Relaxed surfaces of Co5Ni4Al11 (R-3m)

Miller indices refer to the conventional cell with roughly a = 4.0 Å, c = 54.2 Å. A slab's termination, or an adsorbate's site, needn't be the most stable one. Unless it was free, the lattice is the bulk crystal's, which may come from another functional.

A (0001) slab (22 Al, 10 Co and 8 Ni atoms), relaxed in RPBE with the first 20 atoms held:
40
Lattice="4.0669 0 0 0 7.0441 0 0 0 30.7198" pbc="T T F"
Al 0 -0.001 5.822
Al 2.033 3.521 5.822
Ni 0 2.349 6.728
Ni 2.033 5.871 6.728
Al 2.033 1.174 7.428
Al 0 4.696 7.428
Ni 0 0 8.266
Ni 2.033 3.522 8.266
Al 0 2.347 9.204
Al 2.033 5.869 9.204
Al 0 0 10.716
Al 2.033 3.522 10.716
Ni 0 2.348 11.685
Ni 2.033 5.87 11.685
Al 2.033 1.174 12.409
Al 0 4.696 12.409
Co 0 0 13.25
Co 2.033 3.522 13.25
Al 0 2.348 14.122
Al 2.033 5.87 14.122
Co 2.033 1.173 14.926
Co 0 4.695 14.926
Al 2.033 3.521 15.751
Al 0 7.043 15.751
Co 0 2.346 16.592
Co 2.033 5.868 16.592
Al 2.033 1.172 17.412
Al 0 4.694 17.412
Co 2.033 3.52 18.248
Co 0 7.042 18.248
Al 0 2.345 19.07
Al 2.033 5.867 19.07
Co 2.033 1.171 19.889
Co 0 4.693 19.889
Al 2.033 3.519 20.786
Al 0 7.041 20.786
Ni 0 2.345 21.523
Ni 2.033 5.867 21.523
Al 2.033 1.171 22.366
Al 0 4.693 22.366

A (0001) slab with H added as an adsorbate (44 Al, 20 Co, 1 H and 16 Ni atoms), relaxed in RPBE with the first 44 atoms held:
81
Lattice="4.0669 7.0441 0 -4.0669 7.0441 0 0 0 30.7198" pbc="T T F"
Al 0 4.696 5.848
Al -2.033 8.218 5.848
Al 2.033 8.218 5.848
Al 0 11.74 5.848
Ni 0 2.348 6.693
Ni -2.033 5.87 6.693
Ni 2.033 5.87 6.693
Ni 0 9.392 6.693
Al 0 0 7.428
Al -2.033 3.522 7.428
Al 2.033 3.522 7.428
Al 0 7.044 7.428
Co 0 4.695 8.323
Co -2.033 8.217 8.323
Co 2.033 8.217 8.323
Co 0 11.739 8.323
Al 0 2.348 9.148
Al -2.033 5.87 9.148
Al 2.033 5.87 9.148
Al 0 9.392 9.148
Co 0 0 9.971
Co -2.033 3.522 9.971
Co 2.033 3.522 9.971
Co 0 7.044 9.971
Al 0 4.696 10.796
Al -2.033 8.218 10.796
Al 2.033 8.218 10.796
Al 0 11.74 10.796
Co 0 2.348 11.632
Co -2.033 5.87 11.632
Co 2.033 5.87 11.632
Co 0 9.392 11.632
Al 0 0 12.468
Al -2.033 3.522 12.468
Al 2.033 3.522 12.468
Al 0 7.044 12.468
Co 0 4.696 13.292
Co -2.033 8.218 13.292
Co 2.033 8.218 13.292
Co 0 11.74 13.292
Al 0 2.348 14.098
Al -2.033 5.87 14.098
Al 2.033 5.87 14.098
Al 0 9.392 14.098
Co 0 0 14.977
Co -2.033 3.522 14.978
Co 2.033 3.522 14.977
Co 0.001 7.044 14.976
Al 0.001 4.697 15.807
Al -2.033 8.219 15.805
Al 2.034 8.219 15.807
Al 0 11.741 15.807
Ni 0.001 2.349 16.534
Ni -2.034 5.872 16.535
Ni 2.036 5.87 16.54
Ni -0.001 9.394 16.535
Al 0.003 0.005 17.493
Al -2.032 3.524 17.494
Al 2.033 3.521 17.493
Al 0.001 7.046 17.485
Al 0.004 2.35 19.006
Al -2.02 5.885 18.999
Al 2.027 5.878 19.001
Al -0.003 9.379 18.998
Ni -2.02 3.519 19.942
Ni 0.001 7.049 19.939
Ni 0.01 0.021 19.955
Ni 2.024 3.51 19.955
Al 0.009 4.703 20.727
Al 2.036 8.214 20.727
Al 0.013 11.738 20.659
Al -2.022 8.217 20.804
Ni -2.016 5.859 21.484
Ni 2.044 5.869 21.491
Ni 0.023 9.391 21.483
Ni 0.005 2.35 21.557
Al 0.017 7.039 22.367
Al -1.918 10.62 22.362
Al 1.977 10.604 22.367
Al 0.016 13.969 22.362
H -0.525 2.656 23.017

A (0001) slab with H added as an adsorbate (44 Al, 20 Co, 1 H and 16 Ni atoms), relaxed in RPBE with the first 40 atoms held:
81
Lattice="4.0669 7.0441 0 -4.0669 7.0441 0 0 0 30.7198" pbc="T T F"
Al 0 -0.001 5.822
Al -2.033 3.521 5.822
Al 2.033 3.521 5.822
Al 0 7.043 5.822
Ni 0 2.349 6.728
Ni -2.033 5.871 6.728
Ni 2.033 5.871 6.728
Ni 0 9.393 6.728
Al 0 4.696 7.428
Al -2.033 8.218 7.428
Al 2.033 8.218 7.428
Al 0 11.74 7.428
Ni 0 0 8.266
Ni -2.033 3.522 8.266
Ni 2.033 3.522 8.266
Ni 0 7.044 8.266
Al 0 2.347 9.204
Al -2.033 5.869 9.204
Al 2.033 5.869 9.204
Al 0 9.392 9.204
Al 0 0 10.716
Al -2.033 3.522 10.716
Al 2.033 3.522 10.716
Al 0 7.044 10.716
Ni 0 2.348 11.685
Ni -2.033 5.87 11.685
Ni 2.033 5.87 11.685
Ni 0 9.392 11.685
Al 0 4.696 12.409
Al -2.033 8.218 12.409
Al 2.033 8.218 12.409
Al 0 11.74 12.409
Co 0 0 13.25
Co -2.033 3.522 13.25
Co 2.033 3.522 13.25
Co 0 7.044 13.25
Al 0 2.348 14.122
Al -2.033 5.87 14.122
Al 2.033 5.87 14.122
Al 0 9.392 14.122
Co 0.001 4.696 14.925
Co -2.033 8.218 14.929
Co 2.033 8.217 14.925
Co -0.001 11.74 14.925
Al -2.033 3.521 15.749
Al -4.066 7.044 15.755
Al -0.001 7.044 15.755
Al -2.033 10.564 15.755
Co 0.003 2.346 16.589
Co -2.033 5.873 16.589
Co 2.033 5.869 16.593
Co -0.003 9.39 16.589
Al 0 4.695 17.409
Al -2.033 8.217 17.439
Al 2.033 8.217 17.41
Al 0 11.739 17.409
Co -2.033 3.521 18.233
Co -4.066 7.044 18.254
Co -0.001 7.044 18.254
Co -2.033 10.564 18.254
Al 0.004 2.345 19.062
Al -2.033 5.873 19.062
Al 2.033 5.869 19.082
Al -0.004 9.389 19.062
Co 0.004 4.698 19.864
Co 2.033 8.212 19.864
Co -0.004 11.742 19.864
Co -2.033 8.217 19.966
Al -2.033 3.521 20.768
Al -4.066 7.044 20.825
Al -0.001 7.044 20.825
Al -2.033 10.564 20.825
Ni -0.019 2.358 21.472
Ni -2.033 5.848 21.472
Ni 2.033 5.869 21.528
Ni 0.019 9.402 21.472
Al -0.024 4.681 22.356
Al 2.033 8.246 22.356
Al 0.024 11.725 22.356
Al -2.033 8.217 22.543
H -2.033 8.217 24.141

A (0001) slab with H added as an adsorbate (44 Al, 20 Co, 1 H and 16 Ni atoms), relaxed in RPBE with the first 40 atoms held:
81
Lattice="4.0669 7.0441 0 -4.0669 7.0441 0 0 0 30.7198" pbc="T T F"
Al 0 -0.001 5.822
Al -2.033 3.521 5.822
Al 2.033 3.521 5.822
Al 0 7.043 5.822
Ni 0 2.349 6.728
Ni -2.033 5.871 6.728
Ni 2.033 5.871 6.728
Ni 0 9.393 6.728
Al 0 4.696 7.428
Al -2.033 8.218 7.428
Al 2.033 8.218 7.428
Al 0 11.74 7.428
Ni 0 0 8.266
Ni -2.033 3.522 8.266
Ni 2.033 3.522 8.266
Ni 0 7.044 8.266
Al 0 2.347 9.204
Al -2.033 5.869 9.204
Al 2.033 5.869 9.204
Al 0 9.392 9.204
Al 0 0 10.716
Al -2.033 3.522 10.716
Al 2.033 3.522 10.716
Al 0 7.044 10.716
Ni 0 2.348 11.685
Ni -2.033 5.87 11.685
Ni 2.033 5.87 11.685
Ni 0 9.392 11.685
Al 0 4.696 12.409
Al -2.033 8.218 12.409
Al 2.033 8.218 12.409
Al 0 11.74 12.409
Co 0 0 13.25
Co -2.033 3.522 13.25
Co 2.033 3.522 13.25
Co 0 7.044 13.25
Al 0 2.348 14.122
Al -2.033 5.87 14.122
Al 2.033 5.87 14.122
Al 0 9.392 14.122
Co 0.001 4.697 14.926
Co -2.033 8.219 14.926
Co 2.035 8.219 14.926
Co 0.001 11.741 14.924
Al -2.032 3.524 15.75
Al 0.001 7.046 15.748
Al -2.032 10.568 15.75
Al 0.001 0.003 15.753
Co 0.002 2.352 16.593
Co -2.031 5.873 16.59
Co 2.035 5.873 16.59
Co 0.002 9.394 16.593
Al 0.003 4.699 17.415
Al -2.033 8.223 17.416
Al 2.038 8.223 17.416
Al 0.003 11.745 17.411
Co -2.029 3.526 18.247
Co 2.036 3.526 18.247
Co 0.003 7.051 18.243
Co 0.003 0.008 18.255
Al 0.003 2.355 19.082
Al -2.033 5.876 19.065
Al 2.039 5.876 19.065
Al 0.003 9.4 19.069
Co 0.004 4.697 19.904
Co -2.04 8.229 19.914
Co 2.047 8.229 19.914
Co 0.004 11.749 19.894
Al 0.004 7.042 20.73
Al -2.035 3.529 20.76
Al -4.063 7.047 20.793
Al -2.025 10.573 20.76
Ni -2.028 5.86 21.525
Ni 2.035 5.86 21.526
Ni 0.003 9.395 21.536
Ni 0.003 2.353 21.618
Al 0.004 4.759 22.367
Al -1.955 8.165 22.355
Al 1.962 8.165 22.355
Al 0.004 11.74 22.359
H 0.001 2.996 23.071

A (0001) slab with N added as an adsorbate (44 Al, 20 Co, 1 N and 16 Ni atoms), relaxed in RPBE with the first 40 atoms held:
81
Lattice="4.0669 7.0441 0 -4.0669 7.0441 0 0 0 30.7198" pbc="T T F"
Al 0 -0.001 5.822
Al -2.033 3.521 5.822
Al 2.033 3.521 5.822
Al 0 7.043 5.822
Ni 0 2.349 6.728
Ni -2.033 5.871 6.728
Ni 2.033 5.871 6.728
Ni 0 9.393 6.728
Al 0 4.696 7.428
Al -2.033 8.218 7.428
Al 2.033 8.218 7.428
Al 0 11.74 7.428
Ni 0 0 8.266
Ni -2.033 3.522 8.266
Ni 2.033 3.522 8.266
Ni 0 7.044 8.266
Al 0 2.347 9.204
Al -2.033 5.869 9.204
Al 2.033 5.869 9.204
Al 0 9.392 9.204
Al 0 0 10.716
Al -2.033 3.522 10.716
Al 2.033 3.522 10.716
Al 0 7.044 10.716
Ni 0 2.348 11.685
Ni -2.033 5.87 11.685
Ni 2.033 5.87 11.685
Ni 0 9.392 11.685
Al 0 4.696 12.409
Al -2.033 8.218 12.409
Al 2.033 8.218 12.409
Al 0 11.74 12.409
Co 0 0 13.25
Co -2.033 3.522 13.25
Co 2.033 3.522 13.25
Co 0 7.044 13.25
Al 0 2.348 14.122
Al -2.033 5.87 14.122
Al 2.033 5.87 14.122
Al 0 9.392 14.122
Co 0 4.697 14.925
Co -2.032 8.217 14.927
Co 2.032 8.217 14.927
Co 0 11.739 14.923
Al 0 0.001 15.746
Al -2.031 3.52 15.751
Al 2.031 3.52 15.751
Al 0 7.046 15.763
Co 0 2.345 16.596
Co -2.03 5.871 16.587
Co 2.03 5.871 16.587
Co 0 9.393 16.588
Al 0 4.701 17.414
Al -2.034 8.219 17.424
Al 2.034 8.219 17.424
Al 0 11.738 17.406
Co -2.022 3.521 18.241
Co 2.022 3.521 18.241
Co 0 14.082 18.225
Co 0 7.056 18.279
Al 0 2.351 19.095
Al -2.038 5.878 19.061
Al 2.038 5.878 19.061
Al 0 9.392 19.056
Co 0 4.728 19.888
Co -2.05 8.218 19.915
Co 2.05 8.218 19.915
Co 0 11.738 19.855
Al 0 14.081 20.743
Al -1.987 3.523 20.768
Al 1.987 3.523 20.768
Al 0 7.093 20.876
Ni 0 9.648 21.443
Ni -2.037 5.843 21.487
Ni 2.037 5.843 21.487
Ni 0 2.283 21.605
Al 0 4.653 22.37
Al 0 11.885 22.352
Al -1.896 8.143 22.451
Al 1.896 8.143 22.451
N 0 8.177 22.691

A (0001) slab with N added as an adsorbate (44 Al, 20 Co, 1 N and 16 Ni atoms), relaxed in RPBE with the first 44 atoms held:
81
Lattice="4.0669 7.0441 0 -4.0669 7.0441 0 0 0 30.7198" pbc="T T F"
Al 0 4.696 5.848
Al -2.033 8.218 5.848
Al 2.033 8.218 5.848
Al 0 11.74 5.848
Ni 0 2.348 6.693
Ni -2.033 5.87 6.693
Ni 2.033 5.87 6.693
Ni 0 9.392 6.693
Al 0 0 7.428
Al -2.033 3.522 7.428
Al 2.033 3.522 7.428
Al 0 7.044 7.428
Co 0 4.695 8.323
Co -2.033 8.217 8.323
Co 2.033 8.217 8.323
Co 0 11.739 8.323
Al 0 2.348 9.148
Al -2.033 5.87 9.148
Al 2.033 5.87 9.148
Al 0 9.392 9.148
Co 0 0 9.971
Co -2.033 3.522 9.971
Co 2.033 3.522 9.971
Co 0 7.044 9.971
Al 0 4.696 10.796
Al -2.033 8.218 10.796
Al 2.033 8.218 10.796
Al 0 11.74 10.796
Co 0 2.348 11.632
Co -2.033 5.87 11.632
Co 2.033 5.87 11.632
Co 0 9.392 11.632
Al 0 0 12.468
Al -2.033 3.522 12.468
Al 2.033 3.522 12.468
Al 0 7.044 12.468
Co 0 4.696 13.292
Co -2.033 8.218 13.292
Co 2.033 8.218 13.292
Co 0 11.74 13.292
Al 0 2.348 14.098
Al -2.033 5.87 14.098
Al 2.033 5.87 14.098
Al 0 9.392 14.098
Co 0 -0.001 14.976
Co -2.034 3.522 14.973
Co 0 7.046 14.972
Co -2.032 10.565 14.972
Al 0.001 4.696 15.807
Al -2.032 8.219 15.805
Al 2.033 8.217 15.807
Al -0.001 11.74 15.807
Ni 0.004 2.354 16.534
Ni -2.027 5.87 16.534
Ni 2.025 5.865 16.535
Ni 0.003 9.394 16.545
Al -2.033 3.522 17.495
Al 4.06 7.04 17.487
Al -0.002 7.051 17.504
Al -2.028 10.561 17.504
Al 0.001 2.348 19.001
Al -2.033 5.871 19
Al 2.007 5.855 18.99
Al 0.008 9.397 19.043
Ni 4.044 7.03 19.914
Ni -2.005 3.538 19.956
Ni -0.021 7.054 19.998
Ni -2.035 10.543 19.998
Al -2.059 8.203 20.701
Al 2.005 8.248 20.747
Al 0.012 11.7 20.747
Al 0.032 4.714 20.919
Ni -0.024 2.323 21.449
Ni -2.067 5.861 21.449
Ni 2.2 5.966 21.388
Ni -0.064 9.355 21.583
Al -3.965 7.103 22.361
Al 1.984 10.537 22.401
Al 1.872 3.592 22.513
Al -0.019 6.869 22.513
N 0.973 5.258 22.734
